Relaxed point defects in Ga9As8N (P1)

Each is one defect in a periodic cell, named by the atoms that it adds and removes. Nearby atoms may have rearranged, and its site needn't be the most stable one. Unless it was free, the lattice is the bulk crystal's, which may come from another functional.

One interstitial N atom (As48Ga54N7, charge +2, atomic moments summing to 0.7 μB), loosely relaxed in r2SCAN:
109
Lattice="-5.2371 -8.9148 0.0012 -12.2388 8.9132 0.0002 0.8324 3.7727 -14.6659" pbc="T T T"
Ga -7.908 3.78 -14.65
As -5.253 -2.78 -14.411
As -8.786 6.112 -14.414
Ga -12.379 8.806 -14.158
Ga -8.957 -0.127 -14.006
As -9.674 2.241 -13.875
As -0.869 2.242 -13.874
N -13.891 7.559 -13.591
Ga -13.275 5.617 -13.382
N -5.269 7.533 -13.35
Ga -4.588 5.619 -13.292
As -14.893 3.773 -12.915
Ga -14.038 1.506 -12.781
Ga -5.362 1.569 -12.784
As -6.23 3.842 -12.835
As -10.625 8.768 -12.377
As -7.14 -0.048 -12.298
Ga -6.172 -2.253 -12.206
Ga -9.633 6.539 -12.189
Ga -2.379 -0.839 -11.847
Ga -10.572 2.901 -11.691
Ga -1.84 2.901 -11.747
As -11.548 5.17 -11.677
As -2.742 5.161 -11.701
Ga -11.209 -0.972 -11.484
As -12.26 1.236 -11.178
As -3.535 1.261 -11.224
As -4.014 -2.486 -11.069
Ga -15.748 4.062 -10.678
Ga -7.038 4.211 -10.571
As -7.803 6.497 -10.638
Ga -11.31 9.503 -10.197
Ga -7.935 0.433 -10.049
As -8.83 2.699 -9.991
As -0.17 2.701 -9.99
As -9.687 -1.114 -9.524
Ga -12.428 5.555 -9.452
Ga -8.701 -3.32 -9.442
N -3.569 -1.81 -9.403
As -1.73 -1.363 -9.368
Ga -13.14 1.705 -8.954
Ga -4.346 1.741 -8.947
As -14.102 3.93 -8.892
As -5.227 4.012 -8.924
As -6.169 0.286 -8.372
Ga -8.723 6.92 -8.424
As -9.752 9.119 -8.389
Ga -5.017 -1.817 -8.092
As -6.86 -3.447 -7.86
As -10.573 5.443 -7.873
Ga -9.69 3.173 -7.774
Ga -6.131 -5.738 -7.706
Ga -10.517 -0.624 -7.249
As -11.454 1.597 -7.216
As -2.701 1.66 -7.171
Ga -1.807 -0.559 -6.99
Ga -6.085 4.491 -6.677
As -7.033 6.727 -6.698
Ga -14.841 4.495 -6.609
As -3.478 -2.178 -6.34
As -4.392 -5.909 -6.051
Ga -15.733 0.757 -6.127
Ga -7.018 0.766 -6.142
As -7.913 3.028 -6.097
Ga -7.803 -2.978 -5.65
Ga -11.329 5.912 -5.622
As -8.774 -0.759 -5.523
As -12.221 8.16 -5.438
Ga -12.207 2.071 -4.953
As -13.041 4.342 -4.966
As -4.328 4.394 -4.959
Ga -3.525 2.115 -4.923
Ga -13.068 -1.689 -4.456
As -14.021 0.529 -4.439
As -5.335 0.559 -4.392
Ga -4.381 -1.653 -4.203
Ga -8.709 3.578 -3.853
As -9.706 5.785 -3.851
Ga -5.263 -5.336 -3.846
As -6.266 -3.128 -3.789
As -10.418 1.962 -3.318
As -1.733 1.977 -3.278
Ga -9.408 -0.315 -3.143
Ga -0.678 -0.282 -3.106
As -11.276 -1.858 -2.792
As -2.511 -1.841 -2.69
Ga -13.757 4.811 -2.667
Ga -10.269 -4.103 -2.619
Ga -15.164 0.789 -2.262
As -15.65 3.235 -2.308
Ga -6.451 0.8 -2.211
As -6.919 3.242 -2.226
N -7.953 -0.554 -1.755
N -11.425 8.37 -1.773
Ga -7.424 -2.604 -1.655
Ga -10.873 6.321 -1.722
Ga -8.013 -5.984 -1.263
Ga -11.469 2.922 -1.323
N -12.29 4.789 -1.288
N -8.85 -4.128 -1.188
As -13.186 1.116 -0.816
Ga -12.341 -1.176 -0.723
As -4.479 1.136 -0.741
Ga -3.587 -1.139 -0.646
As -5.333 -2.805 -0.258
As -8.831 6.058 -0.277
Ga -4.169 -5.028 -0.122
Ga -17.442 0.018 -0.002
Ga -7.669 3.852 0.002

One interstitial N atom (As48Ga54N7, charge -2, atomic moments summing to 0.7 μB), loosely relaxed in r2SCAN:
109
Lattice="-5.2371 -8.9148 0.0012 -12.2388 8.9132 0.0002 0.8324 3.7727 -14.6659" pbc="T T T"
Ga 0.809 3.735 -14.662
Ga -3.275 -1.369 -14.631
As -5.239 -2.82 -14.394
As -8.797 6.11 -14.406
Ga -8.955 -0.182 -14.052
As -1.007 2.219 -13.974
Ga -12.442 8.79 -14.021
As -9.657 2.2 -13.892
Ga -13.297 5.568 -13.293
Ga -4.569 5.65 -13.286
N -13.949 7.485 -13.343
N -5.313 7.535 -13.327
As -6.211 3.816 -12.892
Ga -14.086 1.545 -12.756
Ga -5.353 1.531 -12.754
As -14.973 3.811 -12.848
As -7.143 -0.112 -12.326
As -10.628 8.822 -12.316
Ga -6.133 -2.326 -12.189
Ga -9.648 6.598 -12.2
Ga -1.806 2.86 -11.766
Ga -10.549 2.862 -11.73
As -11.483 5.118 -11.696
As -2.75 5.12 -11.699
Ga -11.245 -0.961 -11.48
Ga -2.473 -0.98 -11.495
As -3.513 1.238 -11.193
As -12.269 1.254 -11.179
As -4.301 -2.415 -10.622
Ga -15.804 4.21 -10.596
Ga -7.054 4.189 -10.632
As -7.813 6.478 -10.644
Ga -7.927 0.395 -10.087
Ga -11.439 9.332 -10.078
As -8.822 2.659 -10.019
As -0.094 2.675 -10.031
Ga -8.756 -3.354 -9.474
As -9.703 -1.129 -9.533
Ga -12.275 5.577 -9.466
As -13.205 7.799 -9.524
Ga -13.118 1.774 -8.947
Ga -4.349 1.75 -8.946
As -14.033 4.017 -8.911
As -5.28 3.989 -8.94
Ga -5.148 -1.953 -8.353
As -6.164 0.252 -8.422
Ga -8.703 6.946 -8.417
As -9.663 9.162 -8.417
As -6.979 -3.501 -7.863
Ga -6.125 -5.759 -7.78
Ga -9.647 3.157 -7.78
As -10.497 5.412 -7.838
Ga -1.822 -0.662 -7.225
Ga -10.512 -0.627 -7.247
As -11.424 1.599 -7.234
As -2.65 1.606 -7.227
Ga -6.109 4.464 -6.673
Ga -14.872 4.567 -6.653
As -7.022 6.714 -6.686
As -3.587 -2.135 -6.52
Ga -15.724 0.713 -6.181
Ga -7.02 0.744 -6.204
As -4.362 -5.946 -6.113
As -7.92 2.995 -6.095
Ga -7.907 -3.029 -5.685
Ga -11.357 5.904 -5.616
As -8.774 -0.769 -5.521
As -12.264 8.147 -5.532
Ga -12.254 2.069 -4.993
Ga -3.455 2.092 -4.985
As -13.082 4.332 -4.974
As -4.371 4.34 -4.954
As -5.323 0.626 -4.516
Ga -13.09 -1.71 -4.441
As -14.052 0.504 -4.431
As -6.285 -3.303 -3.972
Ga -4.549 -1.615 -4.001
Ga -5.24 -5.459 -3.882
Ga -8.735 3.538 -3.834
As -9.738 5.758 -3.834
As -1.739 1.921 -3.253
As -10.498 1.966 -3.323
Ga -0.656 -0.339 -3.154
Ga -9.461 -0.286 -3.149
As -11.281 -1.892 -2.807
As -2.431 -1.923 -2.773
Ga -10.281 -4.163 -2.574
Ga -13.741 4.76 -2.633
Ga -6.279 0.697 -2.196
Ga -15.169 0.777 -2.228
As -15.661 3.212 -2.243
As -6.936 3.175 -2.23
N -5.357 -1.093 -2.138
Ga -6.976 -2.218 -1.88
N -8.033 -0.435 -1.8
N -11.428 8.341 -1.767
Ga -10.897 6.288 -1.677
Ga -11.502 2.897 -1.276
Ga -7.977 -5.907 -1.205
N -8.934 -4.199 -1.168
N -12.323 4.746 -1.204
Ga -3.787 -1.119 -0.877
As -13.205 1.094 -0.76
Ga -12.333 -1.197 -0.73
As -4.361 1.29 -0.673
As -5.311 -2.992 -0.169
As -8.843 6.076 -0.244
Ga -8.765 0.004 -0.02
Ga -7.678 3.85 -0.014

One interstitial As atom (As49Ga54N6, charge +1), loosely relaxed in r2SCAN:
109
Lattice="-5.2371 -8.9148 0.0012 -12.2388 8.9132 0.0002 0.8324 3.7727 -14.6659" pbc="T T T"
Ga -16.551 3.785 -14.65
Ga -3.201 -1.383 -14.596
Ga -8.022 3.887 -14.582
Ga -6.903 7.614 -14.643
As -5.256 -2.808 -14.398
As -8.866 6.165 -14.378
Ga -12.399 8.76 -14
Ga -9.116 -0.213 -13.914
As -9.693 2.202 -13.856
As -0.817 2.243 -13.875
Ga -4.601 5.564 -13.296
N -13.896 7.459 -13.309
N -5.361 7.458 -13.309
Ga -13.24 5.554 -13.249
As -6.25 3.788 -12.87
Ga -5.4 1.503 -12.815
As -14.92 3.828 -12.815
Ga -14.056 1.552 -12.748
As -7.156 -0.151 -12.354
As -10.59 8.829 -12.307
Ga -6.131 -2.363 -12.192
Ga -9.648 6.603 -12.144
Ga -10.54 2.86 -11.668
Ga -1.833 2.867 -11.739
As -11.451 5.109 -11.658
As -2.767 5.119 -11.696
Ga -2.453 -0.99 -11.481
Ga -11.256 -1.013 -11.437
As -12.241 1.22 -11.184
As -3.54 1.218 -11.234
As -4.306 -2.423 -10.629
Ga -15.817 4.201 -10.581
Ga -7.042 4.163 -10.586
As -7.802 6.438 -10.624
Ga -7.918 0.389 -10.084
Ga -11.403 9.35 -10.087
As -8.802 2.64 -9.991
As -0.117 2.67 -10.02
As -13.148 7.8 -9.556
As -9.683 -1.141 -9.518
Ga -8.752 -3.362 -9.433
Ga -12.258 5.559 -9.443
Ga -13.071 1.743 -8.951
Ga -4.354 1.733 -8.965
As -14.004 3.978 -8.944
As -5.262 3.976 -8.911
As -9.613 9.119 -8.451
Ga -5.205 -1.958 -8.4
As -6.166 0.248 -8.401
Ga -8.681 6.904 -8.409
Ga -6.142 -5.774 -7.774
As -6.978 -3.509 -7.779
Ga -9.608 3.14 -7.75
As -10.478 5.386 -7.819
Ga -1.714 -0.609 -7.299
Ga -10.498 -0.635 -7.234
As -11.395 1.596 -7.213
As -2.679 1.589 -7.22
As -3.442 -2.177 -6.757
Ga -14.813 4.481 -6.698
As -6.996 6.699 -6.678
Ga -6.058 4.471 -6.637
As -4.295 -6.041 -6.229
Ga -15.674 0.631 -6.232
Ga -6.981 0.72 -6.154
As -7.863 2.979 -6.064
Ga -11.357 5.893 -5.62
Ga -7.849 -2.995 -5.544
As -8.764 -0.758 -5.478
As -12.245 8.136 -5.543
Ga -12.287 2.072 -5.003
Ga -3.483 2.053 -4.956
As -13.094 4.343 -4.968
As -4.32 4.327 -4.883
Ga -13.113 -1.706 -4.469
Ga -4.133 -1.583 -4.536
As -14.055 0.501 -4.443
As -5.316 0.511 -4.4
As -5.84 -3.238 -4.148
Ga -5.095 -5.539 -4.039
Ga -8.805 3.543 -3.88
As -9.748 5.766 -3.835
As -10.557 2.003 -3.323
As -1.692 1.961 -3.315
Ga -0.607 -0.295 -3.163
Ga -9.569 -0.222 -3.183
As -11.338 -1.885 -2.804
As -2.45 -1.84 -2.807
Ga -10.491 -4.207 -2.618
Ga -13.768 4.781 -2.63
Ga -6.498 0.741 -2.212
Ga -15.134 0.769 -2.234
As -15.646 3.203 -2.245
As -7.072 3.155 -2.225
As -6.275 -3.678 -1.846
N -11.402 8.354 -1.771
N -8.171 -0.422 -1.738
Ga -10.893 6.294 -1.677
Ga -8.192 -2.411 -1.455
Ga -7.963 -5.862 -1.292
Ga -11.549 2.915 -1.279
N -12.346 4.772 -1.212
N -9.21 -4.189 -1.104
As -4.489 1.165 -0.792
Ga -12.354 -1.191 -0.715
Ga -3.412 -1.016 -0.746
As -13.205 1.094 -0.742
As -8.846 6.076 -0.241
As -4.888 -2.841 -0.093

One interstitial As atom (As49Ga54N6, charge +3), loosely relaxed in r2SCAN:
109
Lattice="-5.2371 -8.9148 0.0012 -12.2388 8.9132 0.0002 0.8324 3.7727 -14.6659" pbc="T T T"
Ga -3.284 -1.303 -14.661
As -5.259 -2.788 -14.44
As -8.778 6.122 -14.411
Ga -8.986 -0.077 -14.068
Ga -12.409 8.733 -14.026
As -0.895 2.228 -13.899
As -9.642 2.264 -13.89
N -13.976 7.513 -13.364
N -5.341 7.66 -13.384
As -3.76 3.191 -13.283
Ga -13.302 5.582 -13.306
Ga -4.684 5.829 -13.306
Ga -14.085 1.57 -12.764
As -14.969 3.836 -12.84
As -6.246 3.824 -12.829
Ga -5.542 1.268 -12.698
As -7.29 -0.262 -12.265
As -10.607 8.829 -12.325
Ga -6.103 -2.4 -12.236
Ga -9.644 6.592 -12.2
Ga -10.565 2.902 -11.718
As -11.495 5.149 -11.697
As -2.776 5.096 -11.672
Ga -1.618 2.794 -11.574
Ga -2.447 -1.003 -11.514
Ga -11.269 -0.9 -11.477
As -3.543 1.236 -11.181
As -12.276 1.288 -11.189
As -4.313 -2.41 -10.643
Ga -15.743 4.236 -10.573
As -7.807 6.501 -10.649
Ga -7.053 4.223 -10.491
Ga -11.377 9.285 -10.066
Ga -7.972 0.421 -10
As -8.835 2.68 -10.016
As 0.039 2.657 -9.893
As -9.742 -1.114 -9.523
Ga -12.258 5.587 -9.453
As -13.196 7.816 -9.533
Ga -8.808 -3.326 -9.394
Ga -13.088 1.774 -8.938
Ga -4.379 1.768 -8.903
As -13.992 4.014 -8.897
As -5.277 3.999 -8.866
Ga -5.206 -1.946 -8.413
As -6.173 0.259 -8.384
Ga -8.684 6.957 -8.397
As -9.632 9.171 -8.391
As -6.976 -3.501 -7.839
Ga -9.636 3.171 -7.76
As -10.476 5.427 -7.837
Ga -6.131 -5.753 -7.699
Ga -10.527 -0.624 -7.224
Ga -1.77 -0.62 -7.236
As -11.399 1.606 -7.225
As -2.67 1.602 -7.207
As -3.518 -2.196 -6.708
As -7.023 6.725 -6.66
Ga -14.829 4.487 -6.641
Ga -6.107 4.5 -6.613
Ga -15.716 0.729 -6.16
Ga -7.013 0.751 -6.145
As -7.894 3.001 -6.075
As -4.373 -5.928 -6.048
Ga -7.859 -2.998 -5.623
Ga -11.329 5.903 -5.62
As -8.768 -0.767 -5.523
As -12.245 8.145 -5.534
Ga -12.22 2.053 -4.981
Ga -3.506 2.075 -4.967
As -13.043 4.322 -4.974
As -4.329 4.342 -4.948
Ga -4.387 -1.694 -4.504
Ga -13.104 -1.694 -4.437
As -14.044 0.523 -4.422
As -5.315 0.523 -4.414
Ga -8.741 3.548 -3.853
Ga -5.237 -5.363 -3.835
As -6.233 -3.153 -3.838
As -9.729 5.761 -3.826
As -10.463 1.956 -3.304
As -1.738 1.952 -3.296
Ga -9.459 -0.313 -3.184
Ga -0.634 -0.292 -3.178
As -2.462 -1.928 -2.969
As -11.29 -1.877 -2.797
Ga -13.729 4.729 -2.653
Ga -10.285 -4.121 -2.643
Ga -6.497 0.774 -2.264
Ga -15.159 0.781 -2.237
As -15.658 3.236 -2.235
As -6.929 3.227 -2.226
N -7.977 -0.566 -1.807
N -11.441 8.353 -1.784
Ga -7.452 -2.589 -1.733
Ga -10.897 6.298 -1.692
Ga -7.96 -5.942 -1.282
Ga -11.503 2.897 -1.289
N -8.85 -4.126 -1.218
N -12.333 4.763 -1.215
Ga -3.478 -1.279 -0.955
As -13.21 1.12 -0.765
As -4.501 1.093 -0.76
Ga -12.329 -1.157 -0.733
As -5.362 -2.821 -0.265
As -8.852 6.129 -0.255
Ga -8.759 0.024 -0.07
Ga -17.429 0.018 -0.018
Ga -7.743 3.924 -0.043

One interstitial As atom (As49Ga54N6, charge -1), loosely relaxed in r2SCAN:
109
Lattice="-5.2371 -8.9148 0.0012 -12.2388 8.9132 0.0002 0.8324 3.7727 -14.6659" pbc="T T T"
Ga -11.413 12.643 -14.653
Ga -3.272 -1.386 -14.59
As -5.266 -2.876 -14.413
As -8.85 6.132 -14.352
Ga -8.169 3.776 -14.204
Ga -8.985 -0.262 -13.987
Ga -12.448 8.754 -13.999
As -0.96 2.195 -13.928
As -9.822 2.085 -13.737
N -5.327 7.444 -13.362
Ga -13.288 5.547 -13.269
Ga -4.687 5.508 -13.332
N -13.945 7.452 -13.31
As -14.958 3.794 -12.852
Ga -5.373 1.507 -12.772
Ga -14.09 1.529 -12.745
As -6.291 3.778 -12.608
As -7.144 -0.149 -12.329
As -10.645 8.821 -12.286
Ga -6.154 -2.373 -12.216
Ga -9.672 6.606 -12.14
Ga -1.837 2.862 -11.754
As -11.492 5.094 -11.668
As -2.799 5.104 -11.745
Ga -10.66 2.801 -11.599
Ga -11.265 -1.023 -11.501
Ga -2.474 -0.988 -11.478
As -3.524 1.226 -11.212
As -12.347 1.174 -11.109
As -4.318 -2.428 -10.653
Ga -15.795 4.209 -10.616
As -7.84 6.474 -10.578
Ga -7.07 4.196 -10.396
Ga -7.94 0.411 -10.105
As -0.087 2.694 -10.053
Ga -11.456 9.347 -10.055
As -8.867 2.647 -9.952
As -9.71 -1.135 -9.605
Ga -8.759 -3.35 -9.478
As -13.202 7.786 -9.513
Ga -12.274 5.563 -9.441
Ga -4.328 1.778 -8.976
Ga -13.168 1.747 -8.892
As -14.04 4.004 -8.922
As -5.248 4.011 -8.82
As -6.15 0.298 -8.471
Ga -5.212 -1.92 -8.432
Ga -8.732 6.969 -8.357
As -9.725 9.17 -8.346
Ga -6.061 -5.706 -7.814
As -6.973 -3.475 -7.84
As -10.5 5.403 -7.81
Ga -9.654 3.143 -7.719
Ga -10.538 -0.619 -7.363
As -2.583 1.659 -7.308
Ga -1.786 -0.601 -7.239
As -11.452 1.608 -7.205
As -3.558 -2.145 -6.68
Ga -14.858 4.548 -6.676
As -7.01 6.742 -6.659
Ga -6.059 4.517 -6.583
Ga -6.968 0.767 -6.238
As -4.371 -5.897 -6.074
Ga -15.76 0.749 -6.116
As -7.875 3.02 -6.067
As -8.78 -0.727 -5.727
Ga -7.829 -2.948 -5.612
Ga -11.347 5.96 -5.613
As -12.297 8.17 -5.507
Ga -3.336 2.143 -5.081
Ga -12.305 2.16 -4.992
As -13.105 4.421 -4.975
As -4.279 4.377 -4.918
As -5.13 0.62 -4.668
Ga -4.374 -1.664 -4.416
Ga -13.004 -1.625 -4.4
As -14.049 0.556 -4.408
Ga -8.785 3.664 -3.889
Ga -5.227 -5.323 -3.846
As -6.241 -3.136 -3.792
As -9.718 5.877 -3.842
Ga -9.443 -0.055 -3.466
As -10.544 2.12 -3.357
As -1.695 1.955 -3.297
Ga -0.689 -0.315 -3.14
As -2.557 -1.868 -2.786
As -11.132 -1.73 -2.784
N -7.703 -0.019 -2.772
Ga -6.274 1.243 -2.681
Ga -10.229 -4.029 -2.608
Ga -13.792 4.79 -2.619
As -6.95 3.497 -2.288
Ga -15.184 0.777 -2.224
As -15.665 3.214 -2.212
N -11.455 8.338 -1.768
Ga -10.91 6.292 -1.674
Ga -7.388 -3.129 -1.507
Ga -11.538 2.911 -1.274
Ga -8.078 -6.243 -1.223
N -12.357 4.768 -1.205
N -8.921 -4.413 -1.136
As -7.435 -0.794 -1.111
As -4.609 1.03 -0.832
Ga -3.705 -1.255 -0.738
Ga -12.328 -1.189 -0.718
As -13.217 1.095 -0.748
As -5.256 -3.05 -0.174
As -8.856 6.066 -0.245
Ga -7.709 3.821 -0.004

One interstitial As atom (As49Ga54N6, charge -3), loosely relaxed in r2SCAN:
109
Lattice="-5.2371 -8.9148 0.0012 -12.2388 8.9132 0.0002 0.8324 3.7727 -14.6659" pbc="T T T"
Ga -7.015 7.698 -14.66
Ga -3.258 -1.394 -14.586
Ga 0.807 3.766 -14.638
As -8.947 6.202 -14.487
As -5.289 -2.849 -14.376
Ga -9.081 -0.199 -14.002
As -9.603 2.204 -14.007
Ga -12.457 8.791 -13.987
As -0.955 2.226 -13.86
As -7.107 4.536 -13.451
Ga -4.922 5.613 -13.482
N -5.399 7.584 -13.382
Ga -13.263 5.537 -13.282
N -13.924 7.443 -13.304
Ga -14.095 1.563 -12.764
As -14.978 3.822 -12.825
Ga -5.361 1.153 -12.649
As -7.241 -0.288 -12.313
Ga -9.649 6.653 -12.256
As -10.652 8.868 -12.262
Ga -6.161 -2.46 -12.133
As -5.441 3.397 -12.02
Ga -10.49 2.855 -11.829
As -2.859 5.118 -11.76
Ga -1.909 2.878 -11.701
As -11.438 5.112 -11.703
Ga -11.284 -0.979 -11.504
Ga -2.369 -1.053 -11.424
As -12.254 1.267 -11.213
As -3.433 1.089 -11.124
As -7.811 6.405 -10.672
As -4.29 -2.418 -10.613
Ga -15.828 4.208 -10.577
Ga -6.984 4.107 -10.371
Ga -7.951 0.397 -10.096
As -8.856 2.647 -10.013
As -0.135 2.703 -9.999
Ga -11.453 9.374 -10.033
As -9.727 -1.137 -9.568
Ga -8.768 -3.363 -9.465
Ga -12.223 5.517 -9.456
As -13.127 7.741 -9.457
Ga -13.107 1.766 -8.975
Ga -4.335 1.766 -8.936
As -14.034 4.007 -8.918
As -5.232 4.016 -8.675
Ga -5.229 -1.926 -8.402
As -6.176 0.29 -8.432
Ga -8.685 6.946 -8.446
As -9.665 9.171 -8.39
Ga -6.127 -5.703 -7.753
As -7.01 -3.458 -7.785
Ga -9.634 3.147 -7.766
As -10.467 5.406 -7.817
Ga -10.549 -0.617 -7.317
Ga -1.791 -0.616 -7.217
As -11.448 1.627 -7.226
As -2.639 1.632 -7.217
Ga -14.889 4.544 -6.676
As -7.038 6.739 -6.664
As -3.582 -2.14 -6.644
Ga -6.064 4.523 -6.488
Ga -15.745 0.756 -6.152
Ga -7.013 0.776 -6.205
As -7.908 3.029 -6.052
As -4.406 -5.896 -6.049
As -8.809 -0.722 -5.639
Ga -11.354 5.938 -5.62
Ga -7.836 -2.944 -5.533
As -12.282 8.166 -5.508
Ga -3.463 2.094 -4.987
Ga -12.324 2.168 -5.014
As -13.145 4.431 -4.979
As -4.292 4.374 -4.846
As -5.302 0.605 -4.505
Ga -13.066 -1.651 -4.424
Ga -4.45 -1.653 -4.389
As -14.068 0.55 -4.418
Ga -5.279 -5.287 -3.812
Ga -8.813 3.621 -3.846
As -9.753 5.849 -3.827
As -6.3 -3.098 -3.661
Ga -9.498 -0.061 -3.361
As -1.733 1.969 -3.278
As -10.62 2.117 -3.346
Ga -0.726 -0.292 -3.139
As -11.211 -1.766 -2.824
As -2.622 -1.822 -2.778
Ga -10.273 -4.069 -2.558
Ga -13.87 4.853 -2.634
Ga -6.483 1.078 -2.416
N -8.003 0.002 -2.272
Ga -15.196 0.783 -2.222
As -15.697 3.216 -2.219
As -6.991 3.441 -2.226
N -11.496 8.374 -1.771
Ga -10.963 6.345 -1.672
Ga -7.47 -2.996 -1.298
Ga -11.598 3.05 -1.277
Ga -8.103 -6.217 -1.209
N -12.449 4.887 -1.232
N -8.939 -4.418 -1.108
As -4.603 0.998 -0.789
As -13.224 1.138 -0.783
Ga -3.693 -1.26 -0.658
Ga -12.321 -1.139 -0.749
Ga -8.223 -0.807 -0.575
As -8.89 6.181 -0.29
As -5.248 -3.071 -0.135

One interstitial As atom (As49Ga54N6, charge +2, atomic moments summing to 0.6 μB), loosely relaxed in r2SCAN:
109
Lattice="-5.2371 -8.9148 0.0012 -12.2388 8.9132 0.0002 0.8324 3.7727 -14.6659" pbc="T T T"
As -5.257 -2.814 -14.439
As -8.774 6.141 -14.425
Ga -8.988 -0.053 -14.061
Ga -12.383 8.715 -14.039
As -0.828 2.175 -13.936
As -9.642 2.289 -13.893
N -13.978 7.507 -13.368
N -5.385 7.766 -13.395
Ga -13.299 5.584 -13.304
As -3.696 3.313 -13.235
Ga -4.791 5.897 -13.231
Ga -14.094 1.575 -12.76
As -14.966 3.842 -12.839
As -6.267 3.775 -12.808
Ga -5.528 1.324 -12.731
As -7.258 -0.245 -12.286
As -10.593 8.811 -12.32
Ga -6.122 -2.397 -12.247
Ga -9.622 6.586 -12.2
Ga -10.56 2.909 -11.717
As -2.787 5.094 -11.67
As -11.485 5.155 -11.7
Ga -1.609 2.743 -11.632
Ga -2.46 -0.996 -11.515
Ga -11.283 -0.859 -11.471
As -3.547 1.223 -11.179
As -12.289 1.319 -11.177
As -4.326 -2.419 -10.651
Ga -15.76 4.228 -10.575
As -7.797 6.511 -10.639
Ga -7.067 4.224 -10.509
Ga -11.377 9.28 -10.069
Ga -7.955 0.406 -10.024
As -8.834 2.668 -10.014
As 0.024 2.644 -9.909
As -9.735 -1.116 -9.527
Ga -12.258 5.585 -9.457
As -13.198 7.81 -9.536
Ga -8.831 -3.348 -9.395
Ga -4.367 1.742 -8.914
Ga -13.102 1.781 -8.931
As -14.002 4.019 -8.898
As -5.292 3.971 -8.874
Ga -5.21 -1.955 -8.419
As -6.173 0.251 -8.38
Ga -8.684 6.954 -8.395
As -9.636 9.166 -8.387
As -6.985 -3.51 -7.851
Ga -9.633 3.161 -7.765
As -10.475 5.418 -7.84
Ga -6.135 -5.761 -7.711
Ga -10.518 -0.624 -7.232
Ga -1.769 -0.624 -7.239
As -11.402 1.604 -7.227
As -2.673 1.598 -7.2
As -3.524 -2.193 -6.702
As -7.012 6.72 -6.666
Ga -14.832 4.49 -6.641
Ga -6.101 4.491 -6.621
Ga -15.719 0.728 -6.158
As -4.378 -5.928 -6.052
Ga -7.005 0.742 -6.138
As -7.891 2.994 -6.078
Ga -7.849 -3.009 -5.631
Ga -11.326 5.898 -5.622
As -8.762 -0.777 -5.524
As -12.247 8.141 -5.534
Ga -12.217 2.053 -4.985
Ga -3.507 2.074 -4.96
As -13.046 4.322 -4.974
As -4.329 4.343 -4.947
Ga -4.376 -1.694 -4.486
Ga -13.091 -1.703 -4.442
As -14.034 0.514 -4.433
As -5.314 0.522 -4.396
Ga -8.735 3.541 -3.858
Ga -5.247 -5.362 -3.835
As -6.232 -3.149 -3.842
As -9.721 5.756 -3.833
As -10.453 1.941 -3.317
As -1.747 1.951 -3.287
Ga -9.439 -0.325 -3.178
Ga -0.644 -0.294 -3.179
As -2.477 -1.917 -2.927
As -11.285 -1.877 -2.791
Ga -13.738 4.736 -2.656
Ga -10.283 -4.125 -2.635
Ga -15.155 0.784 -2.257
Ga -6.483 0.773 -2.232
As -15.662 3.227 -2.243
As -6.935 3.232 -2.22
N -7.968 -0.571 -1.791
N -11.431 8.358 -1.808
Ga -7.43 -2.605 -1.718
Ga -10.901 6.3 -1.704
Ga -7.975 -5.957 -1.259
Ga -11.491 2.891 -1.31
N -8.852 -4.128 -1.212
N -12.321 4.747 -1.239
Ga -3.492 -1.302 -0.882
As -13.21 1.13 -0.773
Ga -12.329 -1.141 -0.731
As -4.51 1.098 -0.697
As -5.361 -2.86 -0.268
As -8.869 6.162 -0.264
Ga -8.75 0.044 -0.051
Ga -7.761 3.977 -0.051
Ga -4.128 -5.081 -0.004
Ga -17.412 -0.004 -0.029
